Relaxed structures: Cc Cu2SiS3(010) on Pm-3m ScF3(110)

2 cells of Cu2SiS3(010) on 3 of ScF3(110), with [101] along [1-11]; the film is strained by −2.9% and −5.0% in the plane and +3.1% along its normal. The learned potential PET-MAD placed the film on the substrate, for up to three pairs of terminations. DFT then relaxed up to 6 Å on each side of the interface, with the rest of the substrate held and the rest of the film rigid, and the same atoms of each slab alone.

The interface (32 Cu, 63 F, 48 S, 21 Sc and 16 Si atoms), relaxed in r2SCAN+rVV10:
180
Lattice="4.0316 5.7015 0 -8.0631 5.7015 0 0 0 56" pbc="T T F"
F 0 0.717 6.735
F -4.032 6.419 6.735
F 0 6.419 6.735
Sc 0.005 0.013 8.422
Sc -4.026 5.714 8.422
Sc 0.005 5.714 8.422
F -6.043 5.467 8.452
F -2.011 5.467 8.452
F 2.02 5.467 8.452
F -4.032 4.084 9.654
F -0.001 4.084 9.654
F -4.032 9.786 9.654
F 0.001 1.382 9.827
F -4.03 7.084 9.827
F 0.001 7.084 9.827
Sc -4.029 2.854 11.214
F -2.013 2.85 11.239
Sc 0.003 2.854 11.214
F -6.045 8.552 11.239
Sc -4.029 8.555 11.214
F -2.013 8.552 11.239
F 0 1.425 12.63
F -4.032 4.276 12.63
F 0 4.276 12.63
F -4.032 7.127 12.63
F 0 7.127 12.63
F -4.032 9.978 12.63
Sc 0 0 14.055
F -6.047 5.702 14.055
Sc -4.032 5.702 14.055
F -2.016 5.702 14.055
Sc 0 5.702 14.055
F 2.016 5.702 14.055
F 0 1.425 15.481
F -4.032 4.276 15.481
F 0 4.276 15.481
F -4.032 7.127 15.481
F 0 7.127 15.481
F -4.032 9.978 15.481
Sc -4.032 2.851 16.906
F -2.016 2.851 16.906
Sc 0 2.851 16.906
F 2.016 2.851 16.906
Sc -4.032 8.552 16.906
F -2.016 8.552 16.906
F 0 1.425 18.332
F -4.032 4.276 18.332
F 0 4.276 18.332
F -4.032 7.127 18.332
F 0 7.127 18.332
F -4.032 9.978 18.332
Sc 0 0 19.757
F -6.047 5.702 19.757
Sc -4.032 5.702 19.757
F -2.016 5.702 19.757
Sc 0 5.702 19.757
F 2.016 5.702 19.757
F 0 1.425 21.182
F -4.032 4.276 21.182
F 0 4.276 21.182
F -4.032 7.127 21.182
F 0 7.127 21.182
F -4.032 9.978 21.182
F -2.027 2.785 22.573
Sc -0.004 2.844 22.575
F -6.045 8.512 22.585
Sc -4.032 8.562 22.618
Sc -0.011 8.553 22.594
F -2.022 8.662 22.566
F -0.045 4.296 23.967
F -0.261 7.117 23.979
F -4.127 10.02 23.992
F -3.888 4.133 24.15
F -3.886 7.135 24.073
F 0.024 1.674 24.169
F -6.017 5.633 24.891
F 1.979 5.9 25.039
Sc 0.003 5.687 25.325
Sc 0.015 0.071 25.379
Sc -4.055 5.661 25.417
F -2.019 5.472 25.546
F -0.131 7.344 26.72
F -6.675 7.108 26.836
F -4.337 10.347 26.824
S -3.689 7.396 27.429
S -5.272 4.6 27.635
S 0.635 4.713 27.652
S -1.391 1.753 27.757
Si -5.592 6.661 28.015
Si 0.703 6.799 28.092
Cu -3.136 9.346 28.398
Cu -1.123 3.768 28.583
Cu -2.531 6.813 29.263
Cu 1.425 3.943 29.683
Cu -4.667 3.964 29.725
S -0.423 7.432 29.718
Cu -0.566 1.131 29.801
S -6.422 7.403 29.76
S -2.515 4.663 30.016
S -4.448 10.253 29.955
Si -1.43 4.081 31.708
S -5.486 4.585 31.729
S 0.584 4.58 31.698
Cu -5.524 6.808 31.721
Cu 0.47 6.814 31.686
Si -3.45 9.727 31.719
S -1.453 1.879 31.798
S -3.421 7.554 31.799
S -2.479 4.728 33.524
S -4.494 10.429 33.524
S -6.488 7.446 33.643
S -0.44 7.446 33.643
Si -0.416 1.201 33.653
Cu -4.597 3.967 33.7
Cu 1.45 3.967 33.7
Si -2.432 6.903 33.653
S -1.432 1.744 35.387
Cu -1.571 3.977 35.448
S -3.448 7.446 35.387
Cu -3.587 9.678 35.448
Cu -5.608 6.829 35.62
Cu 0.44 6.829 35.62
S -5.463 4.598 35.679
S 0.584 4.598 35.679
Cu -0.567 1.115 37.367
Si -4.445 4.053 37.413
Si 1.603 4.053 37.413
S -2.453 4.593 37.423
Cu -2.583 6.817 37.367
S -4.469 10.295 37.423
S -6.513 7.58 37.543
S -0.466 7.58 37.543
S -5.502 4.728 39.227
S 0.545 4.728 39.227
S -1.448 1.744 39.346
S -3.464 7.446 39.346
Cu -1.573 3.968 39.403
Si -5.455 6.903 39.355
Si 0.592 6.903 39.355
Cu -3.589 9.669 39.403
S -6.472 7.446 41.09
S -0.424 7.446 41.09
Cu -4.595 3.977 41.151
Cu 1.453 3.977 41.151
Cu -0.568 1.128 41.322
Cu -2.584 6.829 41.322
S -2.44 4.598 41.382
S -4.455 10.299 41.382
Si -1.421 4.053 43.115
S -5.477 4.593 43.126
S 0.571 4.593 43.126
Cu -5.606 6.817 43.07
Cu 0.441 6.817 43.07
Si -3.437 9.754 43.115
S -1.474 1.878 43.246
S -3.489 7.58 43.246
S -2.452 4.717 44.96
S -4.468 10.418 44.96
Si -0.416 1.196 45.051
Cu -4.606 3.984 45.1
Cu 1.441 3.984 45.1
Si -2.432 6.898 45.051
S -6.481 7.44 45.058
S -0.434 7.44 45.058
S -1.444 1.757 46.765
S -3.46 7.459 46.765
Cu -1.652 3.999 47.094
S -5.449 4.64 47.074
S 0.598 4.64 47.074
Cu -3.668 9.7 47.094
Cu -5.669 6.994 47.183
Cu 0.379 6.994 47.183
Cu -0.108 0.838 48.229
Cu -2.123 6.54 48.229
Si -4.076 3.613 48.275
Si 1.971 3.613 48.275
S -2.469 4.569 49.136
S -4.485 10.271 49.136
S -6.489 7.536 49.235
S -0.442 7.536 49.235

The strained slab of Cc Cu2SiS3(010) alone (32 Cu, 48 S and 16 Si atoms), relaxed in r2SCAN+rVV10:
96
Lattice="4.0316 5.7015 0 -8.0631 5.7015 0 0 0 35.84" pbc="T T F"
S -5.506 4.681 7.063
S 0.541 4.681 7.062
S -1.479 1.722 7.154
S -3.495 7.423 7.154
Si -5.114 6.473 8.018
Si 0.933 6.473 8.018
Cu -1.15 3.691 8.06
Cu -3.166 9.393 8.06
Cu -4.684 4.149 9.106
Cu 1.363 4.149 9.105
Cu -0.653 1.15 9.193
Cu -2.669 6.851 9.193
S -6.493 7.515 9.215
S -0.445 7.515 9.215
S -2.481 4.614 9.54
S -4.497 10.315 9.54
S -5.49 4.604 11.244
S 0.558 4.604 11.244
Cu -5.629 6.852 11.191
Cu 0.418 6.852 11.191
S -1.468 1.877 11.342
Si -1.444 4.064 11.26
S -3.484 7.579 11.342
Si -3.459 9.766 11.26
S -2.502 4.737 13.06
S -4.517 10.439 13.06
Si -0.439 1.211 13.188
Cu -4.62 3.977 13.236
Cu 1.427 3.977 13.236
Si -2.455 6.912 13.188
S -6.511 7.455 13.179
S -0.463 7.455 13.179
S -1.455 1.754 14.923
S -3.471 7.455 14.923
Cu -1.594 3.986 14.984
Cu -3.61 9.688 14.984
S -5.486 4.607 15.215
S 0.561 4.607 15.215
Cu -5.631 6.839 15.155
Cu 0.417 6.839 15.155
Cu -0.59 1.125 16.903
Si -4.468 4.062 16.948
Si 1.58 4.062 16.948
Cu -2.606 6.827 16.903
S -2.476 4.603 16.959
S -4.492 10.305 16.959
S -6.536 7.589 17.079
S -0.489 7.589 17.079
S -5.525 4.737 18.762
S 0.522 4.737 18.762
S -1.471 1.754 18.882
Cu -1.596 3.977 18.939
Si -5.478 6.912 18.891
Si 0.569 6.912 18.891
S -3.487 7.455 18.882
Cu -3.612 9.679 18.939
S -6.495 7.455 20.626
S -0.447 7.455 20.626
Cu -4.618 3.986 20.687
Cu 1.43 3.986 20.687
Cu -0.591 1.137 20.858
S -2.463 4.607 20.918
Cu -2.607 6.839 20.858
S -4.479 10.309 20.918
Cu -5.629 6.827 22.605
Cu 0.418 6.827 22.605
Si -1.444 4.062 22.651
S -5.5 4.603 22.662
S 0.548 4.603 22.662
Si -3.46 9.764 22.651
S -1.497 1.888 22.782
S -3.512 7.589 22.782
S -2.475 4.726 24.496
S -4.491 10.428 24.496
Si -0.439 1.206 24.586
Cu -4.629 3.994 24.636
Cu 1.418 3.994 24.636
Si -2.455 6.908 24.586
S -6.504 7.45 24.594
S -0.457 7.45 24.594
S -1.467 1.767 26.3
S -3.483 7.468 26.3
Cu -1.675 4.008 26.629
S -5.472 4.649 26.61
S 0.575 4.649 26.61
Cu -3.691 9.71 26.629
Cu -5.692 7.004 26.718
Cu 0.356 7.004 26.718
Cu -0.131 0.848 27.765
Si -4.099 3.623 27.811
Si 1.948 3.623 27.811
Cu -2.146 6.549 27.765
S -2.492 4.579 28.671
S -4.508 10.28 28.671
S -6.512 7.545 28.771
S -0.465 7.545 28.771
